Relaxed surfaces of CaMgBi2 (P4/nmm)

Miller indices refer to the conventional cell with roughly a = 4.6 Å, c = 11.5 Å. A slab's termination, or an adsorbate's site, needn't be the most stable one. Unless it was free, the lattice is the bulk crystal's, which may come from another functional.

A (001) slab (8 Bi, 4 Ca and 4 Mg atoms), relaxed in RPBE with the first 8 atoms held:
16
Lattice="4.6332 0 0 0 9.2664 0 0 0 26.7471" pbc="T T F"
Mg 1.158 1.158 10.777
Mg 3.475 3.475 10.777
Mg 1.158 5.791 10.777
Mg 3.475 8.108 10.777
Bi 1.158 3.475 12.742
Bi 1.158 8.108 12.742
Ca 3.475 1.158 14.045
Ca 3.475 5.791 14.045
Ca 1.158 3.475 8.261
Bi 3.475 1.151 8.822
Bi 3.475 5.799 8.822
Bi 1.158 1.375 16.529
Bi 1.158 5.575 16.529
Bi 3.475 8.108 16.456
Bi 3.475 3.475 17.318
Ca 1.158 8.108 18.555

A (001) slab (8 Bi, 4 Ca and 4 Mg atoms), relaxed in RPBE with the first 9 atoms held:
16
Lattice="4.6332 0 0 0 9.2664 0 0 0 26.7471" pbc="T T F"
Ca 1.158 8.108 6.942
Bi 3.475 3.475 8.179
Bi 1.158 1.375 8.968
Bi 1.158 5.575 8.968
Bi 3.475 8.108 9.041
Ca 3.475 1.158 11.452
Ca 3.475 5.791 11.452
Bi 1.158 3.475 12.755
Bi 1.158 8.108 12.755
Mg 1.158 1.134 14.714
Mg 3.475 3.475 14.664
Mg 1.158 5.815 14.714
Mg 3.475 8.108 14.792
Bi 3.475 1.17 16.669
Bi 3.475 5.78 16.669
Ca 1.158 3.475 17.209

A (001) slab with H added as an adsorbate (16 Bi, 8 Ca, 1 H and 8 Mg atoms), relaxed in RPBE with the first 22 atoms held:
33
Lattice="9.2664 0 0 0 9.2664 0 0 0 26.7471" pbc="T T F"
Ca 1.158 3.475 7.011
Ca 5.791 3.475 7.011
Bi 3.475 1.151 7.572
Bi 8.108 1.151 7.572
Bi 3.475 5.799 7.572
Bi 8.108 5.799 7.572
Mg 1.158 1.158 9.527
Mg 5.791 1.158 9.527
Mg 3.475 3.475 9.527
Mg 8.108 3.475 9.527
Mg 1.158 5.791 9.527
Mg 5.791 5.791 9.527
Mg 3.475 8.108 9.527
Mg 8.108 8.108 9.527
Bi 1.158 3.475 11.492
Bi 5.791 3.475 11.492
Bi 1.158 8.108 11.492
Bi 5.791 8.108 11.492
Ca 3.475 1.158 12.795
Ca 8.108 1.158 12.795
Ca 3.475 5.791 12.795
Ca 8.108 5.791 12.795
Bi 8.108 8.102 15.068
Bi 1.167 1.242 15.415
Bi 5.783 1.242 15.415
Bi 1.162 5.695 15.417
Bi 5.788 5.695 15.417
Bi 3.475 3.47 15.506
Bi 8.108 3.46 15.549
Bi 3.475 8.087 15.546
Ca 0.713 8.104 17.635
Ca 6.237 8.104 17.635
H 8.108 8.111 18.837

A (001) slab (16 Bi, 8 Ca and 8 Mg atoms), relaxed in RPBE with the first 22 atoms held:
32
Lattice="9.2664 0 0 0 9.2664 0 0 0 26.7471" pbc="T T F"
Ca 1.158 3.475 7.011
Ca 5.791 3.475 7.011
Bi 3.475 1.151 7.572
Bi 8.108 1.151 7.572
Bi 3.475 5.799 7.572
Bi 8.108 5.799 7.572
Mg 1.158 1.158 9.527
Mg 5.791 1.158 9.527
Mg 3.475 3.475 9.527
Mg 8.108 3.475 9.527
Mg 1.158 5.791 9.527
Mg 5.791 5.791 9.527
Mg 3.475 8.108 9.527
Mg 8.108 8.108 9.527
Bi 1.158 3.475 11.492
Bi 5.791 3.475 11.492
Bi 1.158 8.108 11.492
Bi 5.791 8.108 11.492
Ca 3.475 1.158 12.795
Ca 8.108 1.158 12.795
Ca 3.475 5.791 12.795
Ca 8.108 5.791 12.795
Bi 3.475 8.109 15.202
Bi 8.108 8.109 15.202
Bi 1.159 1.365 15.295
Bi 5.791 1.365 15.295
Bi 1.159 5.588 15.296
Bi 5.791 5.588 15.296
Bi 3.475 3.476 16.017
Bi 8.108 3.476 16.011
Ca 1.158 8.11 17.311
Ca 5.792 8.11 17.311
